Relaxed structures from a DFT study of Si at the Σ3 (112)[1-10] symmetric tilt grain boundary in fcc Ir

They can include metastable forms and reference structures, such as a clean host or a free molecule. Learned potentials proposed many of the starting structures, and made any amorphous part.

A periodic cell (127 Ir and 1 Si atoms), relaxed in r2SCAN with the first 16 atoms held:
128
Lattice="5.4376 6.6597 0 -5.4376 6.6597 0 0 0 25.5687" pbc="T T T"
Ir -0.68 1.606 0.54
Ir -3.399 8.266 0.54
Ir -0.68 8.266 0.54
Ir 2.039 8.266 0.54
Ir -4.758 6.097 1.374
Ir -2.039 6.097 1.374
Ir 0.68 6.098 1.374
Ir 3.399 6.097 1.374
Ir -2.039 2.767 24.195
Ir 0.68 2.768 24.195
Ir -2.039 9.427 24.195
Ir 0.68 9.427 24.195
Ir -3.399 4.936 25.029
Ir -0.68 4.936 25.029
Ir 2.039 4.936 25.029
Ir -0.68 11.596 25.029
Ir -0.68 3.862 2.024
Ir 2.039 3.862 2.017
Ir -0.681 10.522 2.011
Ir 2.038 10.522 2.016
Ir 0.681 1.664 2.843
Ir -2.036 8.323 2.844
Ir 0.681 8.323 2.843
Ir 3.4 8.323 2.843
Ir -3.402 6.099 3.701
Ir -0.681 6.096 3.699
Ir 2.039 6.099 3.702
Ir 4.757 6.094 3.703
Ir -2.046 3.882 4.407
Ir 0.683 3.882 4.407
Ir -2.039 10.539 4.399
Ir 0.676 10.538 4.399
Ir -0.682 1.67 5.221
Ir -3.401 8.327 5.218
Ir -0.682 8.332 5.227
Ir 2.037 8.327 5.218
Ir -4.761 6.114 6.044
Ir -2.043 6.12 6.037
Ir 0.68 6.12 6.037
Ir 3.397 6.114 6.044
Ir 2.034 3.885 6.748
Ir 2.039 10.545 6.748
Ir -0.683 3.893 6.756
Ir -0.682 10.544 6.77
Ir 0.679 1.671 7.571
Ir -2.04 8.337 7.571
Ir 0.675 8.338 7.571
Ir 3.392 8.331 7.571
Ir -3.402 6.119 8.4
Ir -0.682 6.115 8.394
Ir 2.037 6.118 8.4
Ir 4.755 6.104 8.403
Ir -2.041 3.904 9.078
Ir 0.676 3.904 9.077
Ir -2.033 10.559 9.155
Ir 0.667 10.561 9.155
Ir -0.686 1.663 9.947
Ir -3.402 8.335 9.944
Ir -0.685 8.338 9.927
Ir 2.032 8.335 9.944
Ir -4.769 6.122 10.774
Ir 3.404 6.123 10.774
Ir -2.038 6.156 10.791
Ir 0.672 6.156 10.79
Ir -0.683 3.907 11.408
Ir 1.967 3.888 11.401
Ir 2.103 10.547 11.402
Si -0.683 10.553 11.427
Ir 0.669 1.728 12.248
Ir 3.401 8.386 12.249
Ir -2.043 8.463 12.223
Ir 0.676 8.461 12.222
Ir 3.42 5.006 13.276
Ir -2.053 5.055 13.326
Ir 0.684 5.054 13.325
Ir 0.649 11.665 13.277
Ir -3.393 7.214 14.136
Ir -0.683 7.226 14.121
Ir 2.026 7.214 14.136
Ir 4.754 7.183 14.135
Ir -2.039 2.788 14.788
Ir 0.673 2.788 14.787
Ir -2.045 9.431 14.809
Ir 0.679 9.431 14.809
Ir -3.402 4.984 15.615
Ir -0.684 4.988 15.616
Ir 2.033 4.984 15.615
Ir -0.684 11.634 15.599
Ir -4.758 7.209 16.461
Ir -2.041 7.215 16.47
Ir 0.676 7.216 16.47
Ir 3.393 7.209 16.46
Ir -0.683 2.768 17.169
Ir 2.035 2.769 17.176
Ir -0.683 9.432 17.177
Ir 2.037 9.428 17.176
Ir -2.046 4.983 17.985
Ir 0.682 4.983 17.985
Ir 3.399 4.983 17.991
Ir 0.676 11.642 17.99
Ir -3.402 7.197 18.808
Ir -0.682 7.197 18.811
Ir 2.037 7.197 18.808
Ir 4.755 7.197 18.802
Ir -2.039 2.774 19.529
Ir 0.676 2.773 19.529
Ir -2.042 9.434 19.529
Ir 0.679 9.434 19.53
Ir -3.4 4.988 20.345
Ir -0.682 4.988 20.339
Ir 2.036 4.988 20.345
Ir -0.682 11.648 20.345
Ir -4.759 7.201 21.164
Ir -2.041 7.201 21.164
Ir 0.678 7.201 21.164
Ir 3.396 7.201 21.163
Ir -0.681 2.759 21.868
Ir 2.037 2.759 21.868
Ir -0.682 9.418 21.868
Ir 2.038 9.418 21.868
Ir -2.04 4.989 22.724
Ir 0.681 4.989 22.724
Ir 3.4 4.99 22.723
Ir 0.68 11.649 22.723
Ir -3.4 7.19 23.554
Ir -0.681 7.189 23.554
Ir 2.039 7.189 23.554
Ir 4.757 7.189 23.553

A periodic cell (127 Ir and 1 Si atoms), relaxed in r2SCAN with the first 16 atoms held:
128
Lattice="5.4376 6.6597 0 -5.4376 6.6597 0 0 0 25.5687" pbc="T T T"
Ir -0.68 1.606 0.54
Ir -3.399 8.266 0.54
Ir -0.68 8.266 0.54
Ir 2.039 8.266 0.54
Ir -4.758 6.097 1.374
Ir -2.039 6.097 1.374
Ir 0.68 6.098 1.374
Ir 3.399 6.097 1.374
Ir -2.039 2.767 24.195
Ir 0.68 2.768 24.195
Ir -2.039 9.427 24.195
Ir 0.68 9.427 24.195
Ir -3.399 4.936 25.029
Ir -0.68 4.936 25.029
Ir 2.039 4.936 25.029
Ir -0.68 11.596 25.029
Ir -0.679 3.858 2.013
Ir 2.04 3.857 2.013
Ir -0.681 10.518 2.014
Ir 2.038 10.518 2.014
Ir 0.682 1.657 2.844
Ir -2.038 8.317 2.843
Ir 0.681 8.317 2.844
Ir 3.4 8.319 2.846
Ir -3.399 6.086 3.7
Ir -0.682 6.086 3.7
Ir 2.039 6.088 3.701
Ir 4.755 6.088 3.701
Ir -2.04 3.867 4.4
Ir 0.679 3.87 4.397
Ir -2.04 10.526 4.396
Ir 0.678 10.53 4.397
Ir -0.677 1.654 5.225
Ir -3.398 8.314 5.219
Ir -0.684 8.315 5.219
Ir 2.032 8.314 5.225
Ir -4.761 6.097 6.037
Ir -2.041 6.099 6.04
Ir 0.678 6.096 6.037
Ir 3.397 6.099 6.042
Ir -0.679 3.866 6.75
Ir 2.039 3.862 6.76
Ir -0.685 10.521 6.76
Ir 2.034 10.525 6.75
Ir 0.673 1.647 7.566
Ir -2.042 8.308 7.573
Ir 0.681 8.306 7.567
Ir 3.396 8.315 7.564
Ir -3.395 6.093 8.396
Ir -0.689 6.094 8.396
Ir 2.034 6.094 8.397
Ir 4.757 6.094 8.396
Ir -2.042 3.869 9.083
Ir 0.68 3.875 9.095
Ir -2.042 10.528 9.111
Ir 0.675 10.535 9.095
Ir -0.687 1.657 9.939
Ir 2.036 8.316 9.938
Ir -3.417 8.292 9.952
Ir -0.673 8.292 9.953
Ir -4.764 6.111 10.778
Ir -2.043 6.134 10.792
Ir 0.679 6.111 10.777
Ir 3.395 6.102 10.777
Ir 2.059 3.842 11.44
Ir -0.682 3.885 11.413
Ir -0.707 10.501 11.439
Ir 2.033 10.544 11.413
Ir 0.638 1.722 12.236
Si -2.044 8.289 12.188
Ir 0.716 8.381 12.236
Ir 3.396 8.373 12.245
Ir -2.044 5.074 13.319
Ir 0.679 5.07 13.323
Ir 3.394 5.066 13.337
Ir 0.67 11.73 13.323
Ir -3.381 7.28 14.096
Ir -0.704 7.279 14.096
Ir 2.024 7.232 14.164
Ir 4.765 7.232 14.164
Ir -2.041 2.819 14.787
Ir 0.676 2.819 14.781
Ir 0.679 9.479 14.78
Ir -2.042 9.496 14.853
Ir -3.398 5.022 15.619
Ir -0.69 5.022 15.62
Ir 2.028 5.017 15.631
Ir -0.676 11.677 15.631
Ir -4.755 7.244 16.476
Ir 0.672 7.245 16.476
Ir 3.396 7.244 16.478
Ir -2.041 7.256 16.454
Ir -0.683 2.803 17.172
Ir 2.032 2.796 17.189
Ir -0.677 9.456 17.19
Ir 2.037 9.463 17.172
Ir -2.041 5.014 17.993
Ir 0.674 5.01 18
Ir 3.397 5.009 18.001
Ir 0.681 11.671 18.001
Ir -3.398 7.219 18.816
Ir -0.685 7.219 18.816
Ir 2.032 7.223 18.808
Ir 4.76 7.223 18.807
Ir -2.041 2.795 19.529
Ir 0.677 2.796 19.529
Ir -2.041 9.454 19.535
Ir 0.679 9.456 19.529
Ir -3.4 5.005 20.349
Ir -0.683 5.005 20.349
Ir 2.037 5.008 20.351
Ir -0.682 11.668 20.351
Ir -4.759 7.216 21.167
Ir -2.04 7.215 21.173
Ir 0.678 7.216 21.167
Ir 3.397 7.217 21.161
Ir -0.682 2.77 21.871
Ir 2.037 2.771 21.868
Ir -0.68 9.431 21.869
Ir 2.039 9.43 21.871
Ir -2.039 4.997 22.726
Ir 0.68 4.997 22.726
Ir 3.399 4.999 22.725
Ir 0.68 11.656 22.726
Ir -3.399 7.193 23.557
Ir -0.68 7.193 23.557
Ir 2.039 7.194 23.554
Ir 4.757 7.194 23.555

A periodic cell (127 Ir and 1 Si atoms), relaxed in r2SCAN with the first 16 atoms held:
128
Lattice="5.4376 6.6597 0 -5.4376 6.6597 0 0 0 25.5687" pbc="T T T"
Ir -0.68 1.606 0.54
Ir -3.399 8.266 0.54
Ir -0.68 8.266 0.54
Ir 2.039 8.266 0.54
Ir -4.758 6.097 1.374
Ir -2.039 6.097 1.374
Ir 0.68 6.098 1.374
Ir 3.399 6.097 1.374
Ir -2.039 2.767 24.195
Ir 0.68 2.768 24.195
Ir -2.039 9.427 24.195
Ir 0.68 9.427 24.195
Ir -3.399 4.936 25.029
Ir -0.68 4.936 25.029
Ir 2.039 4.936 25.029
Ir -0.68 11.596 25.029
Ir -0.676 3.862 2.024
Ir 2.041 3.86 2.008
Ir -0.682 10.519 2.008
Ir 2.034 10.522 2.025
Ir 0.681 1.659 2.841
Ir -2.037 8.326 2.847
Ir 0.681 8.318 2.841
Ir 3.4 8.323 2.845
Ir -3.402 6.1 3.7
Ir -0.679 6.1 3.699
Ir 2.038 6.092 3.705
Ir 4.756 6.092 3.705
Ir -2.041 3.884 4.4
Ir 0.674 3.877 4.388
Ir -2.04 10.536 4.401
Ir 0.683 10.537 4.388
Ir -0.679 1.665 5.221
Ir -3.397 8.329 5.22
Ir -0.685 8.329 5.22
Ir 2.035 8.324 5.222
Ir -4.758 6.116 6.044
Ir -2.041 6.109 6.034
Ir 0.675 6.115 6.044
Ir 3.396 6.098 6.045
Ir -0.683 3.878 6.744
Ir 2.037 10.538 6.744
Ir 2.035 3.876 6.772
Ir -0.682 10.536 6.774
Ir 0.681 1.673 7.564
Ir 0.673 8.332 7.565
Ir 3.396 8.316 7.571
Ir -2.042 8.357 7.594
Ir -3.405 6.117 8.388
Ir -0.679 6.118 8.388
Ir 2.055 6.083 8.411
Ir 4.737 6.081 8.412
Ir -2.041 3.895 9.083
Ir 0.654 3.898 9.082
Si -2.039 10.558 9.066
Ir 0.703 10.558 9.083
Ir -0.686 1.67 9.944
Ir -3.403 8.331 9.932
Ir -0.686 8.331 9.932
Ir 2.035 8.329 9.945
Ir -4.767 6.135 10.774
Ir -2.042 6.135 10.766
Ir 0.683 6.135 10.774
Ir 3.396 6.165 10.798
Ir -0.709 10.569 11.35
Ir -0.68 3.893 11.408
Ir 2.061 3.909 11.351
Ir 2.033 10.553 11.409
Ir 0.678 1.738 12.239
Ir -2.043 8.4 12.229
Ir 0.676 8.398 12.238
Ir 3.395 8.4 12.246
Ir -2.044 5.058 13.316
Ir 0.679 5.053 13.309
Ir 3.394 5.054 13.309
Ir 0.671 11.712 13.309
Ir -3.405 7.22 14.144
Ir -0.681 7.22 14.144
Ir 2.037 7.223 14.15
Ir 4.753 7.223 14.15
Ir -2.042 2.801 14.785
Ir 0.678 2.8 14.788
Ir -2.042 9.456 14.784
Ir 0.675 9.459 14.788
Ir -3.405 4.996 15.614
Ir -0.682 4.996 15.614
Ir 2.035 4.995 15.615
Ir -0.684 11.654 15.615
Ir -4.76 7.225 16.473
Ir -2.042 7.222 16.473
Ir 0.677 7.224 16.473
Ir 3.396 7.224 16.472
Ir -0.683 2.782 17.174
Ir 2.037 2.78 17.173
Ir -0.683 9.44 17.173
Ir 2.036 9.441 17.174
Ir -2.041 4.993 17.993
Ir 0.678 4.993 17.993
Ir 3.397 4.994 17.993
Ir 0.678 11.653 17.993
Ir -3.401 7.206 18.813
Ir -0.682 7.206 18.813
Ir 2.037 7.206 18.813
Ir 4.755 7.206 18.813
Ir -2.041 2.783 19.528
Ir 0.678 2.782 19.529
Ir -2.041 9.442 19.528
Ir 0.677 9.442 19.529
Ir -3.401 4.995 20.347
Ir -0.681 4.995 20.347
Ir 2.038 4.995 20.348
Ir -0.682 11.655 20.348
Ir -4.76 7.207 21.168
Ir -2.041 7.207 21.168
Ir 0.678 7.207 21.168
Ir 3.397 7.207 21.168
Ir -0.681 2.764 21.867
Ir 2.038 2.763 21.868
Ir -0.681 9.423 21.868
Ir 2.038 9.423 21.868
Ir -2.039 4.992 22.725
Ir 0.68 4.993 22.724
Ir 3.399 4.992 22.725
Ir 0.681 11.652 22.725
Ir -3.4 7.191 23.555
Ir -0.68 7.19 23.556
Ir 2.039 7.191 23.556
Ir 4.756 7.191 23.556

A periodic cell (127 Ir and 1 Si atoms), relaxed in r2SCAN with the first 16 atoms held:
128
Lattice="5.4376 6.6597 0 -5.4376 6.6597 0 0 0 25.5687" pbc="T T T"
Ir -0.68 1.606 0.54
Ir -3.399 8.266 0.54
Ir -0.68 8.266 0.54
Ir 2.039 8.266 0.54
Ir -4.758 6.097 1.374
Ir -2.039 6.097 1.374
Ir 0.68 6.098 1.374
Ir 3.399 6.097 1.374
Ir -2.039 2.767 24.195
Ir 0.68 2.768 24.195
Ir -2.039 9.427 24.195
Ir 0.68 9.427 24.195
Ir -3.399 4.936 25.029
Ir -0.68 4.936 25.029
Ir 2.039 4.936 25.029
Ir -0.68 11.596 25.029
Ir -0.681 3.862 2.01
Ir 2.038 3.861 2.009
Ir -0.68 10.521 2.009
Ir 2.039 10.521 2.009
Ir 0.68 1.664 2.84
Ir -2.037 8.322 2.839
Ir 0.683 8.324 2.841
Ir 3.4 8.319 2.84
Ir -3.403 6.095 3.704
Ir -0.679 6.095 3.705
Ir 2.039 6.096 3.696
Ir 4.755 6.095 3.696
Ir -2.041 3.875 4.392
Ir 0.678 3.877 4.39
Ir -2.04 10.54 4.396
Ir 0.679 10.537 4.391
Ir -0.682 1.666 5.22
Ir -3.4 8.329 5.211
Ir -0.682 8.329 5.211
Ir 2.038 8.326 5.22
Ir -4.754 6.115 6.025
Ir -2.041 6.123 6.039
Ir 0.672 6.114 6.024
Ir 3.396 6.115 6.038
Ir -0.681 3.882 6.748
Ir 2.039 3.881 6.742
Ir -0.683 10.541 6.742
Ir 2.037 10.542 6.748
Ir 0.677 1.666 7.567
Ir -2.041 8.324 7.569
Ir 0.678 8.325 7.567
Ir 3.396 8.321 7.575
Ir -3.406 6.122 8.383
Ir -0.677 6.123 8.384
Ir 2.05 6.106 8.397
Ir 4.742 6.105 8.397
Ir -2.042 3.907 9.086
Ir 0.683 3.906 9.083
Ir -2.042 10.552 9.072
Ir 0.672 10.566 9.083
Ir -0.679 1.666 9.938
Ir -3.405 8.336 9.941
Ir -0.685 8.336 9.941
Ir 2.028 8.326 9.938
Ir -4.78 6.128 10.763
Ir -2.043 6.14 10.785
Ir 0.694 6.129 10.765
Si 3.395 6.217 10.891
Ir -0.685 3.896 11.404
Ir 2.041 3.923 11.394
Ir -0.689 10.582 11.395
Ir 2.037 10.556 11.405
Ir 0.676 1.744 12.244
Ir -2.043 8.405 12.236
Ir 0.676 8.404 12.243
Ir 3.394 8.356 12.239
Ir -2.043 5.047 13.323
Ir 0.679 5.047 13.324
Ir 3.395 5.048 13.328
Ir 0.672 11.707 13.324
Ir -3.4 7.221 14.152
Ir -0.685 7.221 14.152
Ir 2.023 7.22 14.16
Ir 4.767 7.22 14.16
Ir -2.042 2.792 14.787
Ir 0.676 2.795 14.794
Ir -2.042 9.451 14.804
Ir 0.677 9.455 14.794
Ir -3.403 4.993 15.623
Ir -0.685 4.993 15.623
Ir 2.035 4.996 15.63
Ir -0.685 11.656 15.631
Ir -4.758 7.223 16.483
Ir -2.042 7.226 16.477
Ir 0.675 7.223 16.482
Ir 3.396 7.224 16.476
Ir -0.684 2.78 17.181
Ir 2.037 2.781 17.183
Ir -0.682 9.441 17.183
Ir 2.037 9.44 17.181
Ir -2.041 4.993 17.998
Ir 0.677 4.992 18
Ir 3.396 4.992 18.003
Ir 0.678 11.652 18.001
Ir -3.4 7.205 18.82
Ir -0.683 7.205 18.819
Ir 2.035 7.205 18.818
Ir 4.756 7.205 18.818
Ir -2.041 2.781 19.533
Ir 0.676 2.782 19.533
Ir -2.041 9.441 19.535
Ir 0.68 9.441 19.533
Ir -3.401 4.995 20.353
Ir -0.682 4.995 20.352
Ir 2.037 4.996 20.353
Ir -0.682 11.655 20.353
Ir -4.759 7.207 21.172
Ir -2.04 7.207 21.173
Ir 0.678 7.207 21.172
Ir 3.397 7.207 21.172
Ir -0.682 2.763 21.871
Ir 2.037 2.763 21.871
Ir -0.681 9.423 21.871
Ir 2.038 9.423 21.871
Ir -2.039 4.992 22.727
Ir 0.68 4.992 22.727
Ir 3.399 4.993 22.727
Ir 0.681 11.652 22.728
Ir -3.4 7.19 23.559
Ir -0.681 7.191 23.559
Ir 2.039 7.19 23.559
Ir 4.757 7.19 23.559

A periodic cell (127 Ir and 1 Si atoms), relaxed in r2SCAN with the first 16 atoms held:
128
Lattice="5.4376 6.6597 0 -5.4376 6.6597 0 0 0 25.5687" pbc="T T T"
Ir -0.68 1.606 0.54
Ir -3.399 8.266 0.54
Ir -0.68 8.266 0.54
Ir 2.039 8.266 0.54
Ir -4.758 6.097 1.374
Ir -2.039 6.097 1.374
Ir 0.68 6.098 1.374
Ir 3.399 6.097 1.374
Ir -2.039 2.767 24.195
Ir 0.68 2.768 24.195
Ir -2.039 9.427 24.195
Ir 0.68 9.427 24.195
Ir -3.399 4.936 25.029
Ir -0.68 4.936 25.029
Ir 2.039 4.936 25.029
Ir -0.68 11.596 25.029
Ir -0.681 3.861 2.01
Ir 2.037 3.862 2.009
Ir -0.68 10.518 2.007
Ir 2.038 10.521 2.009
Ir 0.685 1.662 2.846
Ir -2.037 8.322 2.84
Ir 0.68 8.323 2.841
Ir 3.397 8.322 2.845
Ir -3.399 6.094 3.699
Ir -0.681 6.097 3.704
Ir 2.036 6.095 3.7
Ir 4.756 6.099 3.703
Ir -2.04 3.881 4.39
Ir 0.677 3.881 4.39
Ir -2.04 10.537 4.396
Ir 0.678 10.538 4.396
Ir -0.682 1.674 5.219
Ir -3.401 8.328 5.212
Ir -0.682 8.326 5.22
Ir 2.038 8.328 5.212
Ir -4.757 6.114 6.038
Ir -2.037 6.117 6.038
Ir 0.673 6.117 6.037
Ir 3.393 6.114 6.039
Ir -0.682 3.873 6.749
Ir 2.032 3.882 6.746
Ir 2.041 10.541 6.747
Ir -0.683 10.533 6.755
Ir 0.678 1.667 7.564
Ir -2.039 8.324 7.594
Ir 0.674 8.324 7.594
Ir 3.394 8.327 7.565
Ir -3.393 6.121 8.387
Ir 2.027 6.12 8.388
Ir 4.756 6.115 8.4
Ir -0.684 6.161 8.442
Ir -2.041 3.902 9.08
Ir 0.675 3.902 9.08
Ir -2.041 10.545 9.081
Ir 0.674 10.543 9.082
Ir -0.686 1.669 9.944
Ir -3.402 8.326 9.938
Ir 2.029 8.325 9.938
Si -0.684 8.299 9.97
Ir -4.763 6.132 10.778
Ir -2.053 6.13 10.766
Ir 0.686 6.129 10.766
Ir 3.396 6.132 10.778
Ir -0.684 3.893 11.397
Ir 2.047 3.886 11.406
Ir -0.684 10.526 11.368
Ir 2.023 10.545 11.405
Ir 0.678 1.726 12.242
Ir -2.043 8.399 12.217
Ir 0.676 8.398 12.218
Ir 3.392 8.385 12.242
Ir -2.041 5.048 13.317
Ir 0.672 5.048 13.318
Ir 3.401 5.042 13.321
Ir 0.667 11.701 13.321
Ir -3.399 7.216 14.146
Ir -0.684 7.225 14.133
Ir 2.031 7.215 14.147
Ir 4.754 7.211 14.148
Ir -2.044 2.793 14.789
Ir 0.678 2.793 14.789
Ir -2.041 9.453 14.795
Ir 0.675 9.452 14.795
Ir -3.403 4.991 15.618
Ir -0.685 4.994 15.618
Ir 2.033 4.991 15.619
Ir -0.684 11.651 15.621
Ir -4.76 7.221 16.472
Ir -2.042 7.222 16.471
Ir 0.677 7.222 16.471
Ir 3.394 7.22 16.471
Ir -0.683 2.777 17.175
Ir 2.035 2.779 17.175
Ir -0.683 9.436 17.181
Ir 2.037 9.438 17.175
Ir -2.042 4.992 17.994
Ir 0.678 4.991 17.994
Ir 3.395 4.99 17.997
Ir 0.678 11.65 17.996
Ir -3.401 7.205 18.812
Ir -0.682 7.203 18.814
Ir 2.037 7.205 18.813
Ir 4.755 7.204 18.812
Ir -2.041 2.781 19.529
Ir 0.677 2.781 19.529
Ir -2.04 9.44 19.529
Ir 0.677 9.44 19.529
Ir -3.4 4.993 20.349
Ir -0.682 4.993 20.348
Ir 2.036 4.993 20.349
Ir -0.682 11.654 20.349
Ir -4.759 7.206 21.167
Ir -2.041 7.206 21.169
Ir 0.678 7.206 21.169
Ir 3.396 7.206 21.167
Ir -0.681 2.763 21.869
Ir 2.036 2.763 21.869
Ir -0.681 9.422 21.868
Ir 2.038 9.423 21.869
Ir -2.039 4.992 22.725
Ir 0.681 4.993 22.725
Ir 3.399 4.992 22.726
Ir 0.68 11.652 22.725
Ir -3.4 7.19 23.555
Ir -0.681 7.191 23.556
Ir 2.038 7.19 23.556
Ir 4.757 7.191 23.556

A periodic cell (128 Ir and 1 Si atoms), relaxed in r2SCAN with the first 16 atoms held:
129
Lattice="5.4376 6.6597 0 -5.4376 6.6597 0 0 0 25.5687" pbc="T T T"
Ir -0.68 1.606 0.54
Ir -3.399 8.266 0.54
Ir -0.68 8.266 0.54
Ir 2.039 8.266 0.54
Ir -4.758 6.097 1.374
Ir -2.039 6.097 1.374
Ir 0.68 6.098 1.374
Ir 3.399 6.097 1.374
Ir -2.039 2.767 24.195
Ir 0.68 2.768 24.195
Ir -2.039 9.427 24.195
Ir 0.68 9.427 24.195
Ir -3.399 4.936 25.029
Ir -0.68 4.936 25.029
Ir 2.039 4.936 25.029
Ir -0.68 11.596 25.029
Ir -0.68 3.862 1.998
Ir 2.038 3.861 2
Ir -0.68 10.522 1.998
Ir 2.039 10.521 1.997
Ir 0.682 1.669 2.83
Ir -2.037 8.329 2.83
Ir 0.681 8.328 2.831
Ir 3.401 8.328 2.831
Ir -3.4 6.1 3.677
Ir -0.681 6.099 3.68
Ir 2.037 6.099 3.682
Ir 4.756 6.099 3.68
Ir -2.04 3.883 4.372
Ir 0.679 3.883 4.376
Ir -2.041 10.543 4.376
Ir 0.678 10.542 4.372
Ir -0.682 1.673 5.198
Ir -3.4 8.334 5.199
Ir -0.682 8.332 5.198
Ir 2.038 8.332 5.195
Ir -4.75 6.117 5.989
Ir -2.052 6.116 5.988
Ir 0.675 6.123 6.002
Ir 3.399 6.123 6.002
Ir -0.684 3.886 6.722
Ir 2.037 3.886 6.723
Ir -0.68 10.546 6.721
Ir 2.037 10.548 6.716
Ir 0.677 1.677 7.544
Ir -2.042 8.336 7.544
Ir 0.68 8.337 7.548
Ir 3.393 8.337 7.549
Ir -0.705 6.13 8.298
Ir 2.036 6.13 8.319
Ir 4.777 6.13 8.298
Ir -3.401 6.128 8.351
Ir 0.675 3.91 9.05
Ir -2.049 3.907 9.055
Ir -2.039 10.57 9.05
Ir 0.683 10.567 9.055
Ir -0.671 1.684 9.904
Ir -3.405 8.33 9.928
Ir -0.7 8.343 9.904
Ir 2.033 8.367 9.908
Ir 0.574 6.083 10.632
Ir 3.496 6.084 10.632
Ir -4.753 6.147 10.748
Ir -2.052 6.147 10.749
Ir -0.707 3.898 11.369
Ir 2.035 3.875 11.39
Ir -0.661 10.558 11.369
Ir 2.035 10.59 11.39
Ir 0.669 1.734 12.242
Ir -2.037 8.393 12.242
Si 2.035 6.498 12.29
Ir 0.639 8.464 12.294
Ir 3.431 8.464 12.292
Ir -2.047 5.051 13.335
Ir 0.678 11.71 13.335
Ir 0.59 4.961 13.358
Ir 3.479 4.961 13.359
Ir -3.403 7.229 14.166
Ir -0.698 7.229 14.2
Ir 4.769 7.23 14.199
Ir 2.036 7.356 14.355
Ir -2.021 2.832 14.836
Ir 0.685 2.783 14.846
Ir -2.051 9.442 14.847
Ir 0.655 9.492 14.836
Ir -3.403 5.014 15.655
Ir -0.681 5.008 15.668
Ir 2.035 4.991 15.691
Ir -0.686 11.668 15.669
Ir -4.759 7.225 16.516
Ir -2.043 7.225 16.516
Ir 0.655 7.224 16.553
Ir 3.418 7.224 16.552
Ir -0.681 2.79 17.222
Ir 2.037 2.78 17.219
Ir -0.683 9.45 17.222
Ir 2.037 9.454 17.218
Ir -2.046 4.997 18.032
Ir 0.673 4.999 18.033
Ir 3.401 4.999 18.034
Ir 0.683 11.657 18.033
Ir -3.401 7.21 18.85
Ir -0.693 7.214 18.863
Ir 2.037 7.213 18.857
Ir 4.766 7.214 18.864
Ir -2.041 2.788 19.558
Ir 0.679 2.788 19.561
Ir -2.042 9.447 19.561
Ir 0.678 9.448 19.559
Ir -3.401 4.998 20.382
Ir -0.683 4.999 20.375
Ir 2.037 5 20.374
Ir -0.681 11.659 20.375
Ir -4.756 7.21 21.203
Ir -2.043 7.21 21.202
Ir 0.677 7.211 21.197
Ir 3.398 7.211 21.197
Ir -0.681 2.766 21.886
Ir 2.038 2.768 21.887
Ir -0.681 9.426 21.886
Ir 2.038 9.423 21.886
Ir -2.039 4.995 22.741
Ir 0.68 4.996 22.739
Ir 3.399 4.996 22.739
Ir 0.68 11.655 22.741
Ir -3.4 7.19 23.579
Ir -0.681 7.191 23.575
Ir 2.038 7.191 23.573
Ir 4.757 7.191 23.575
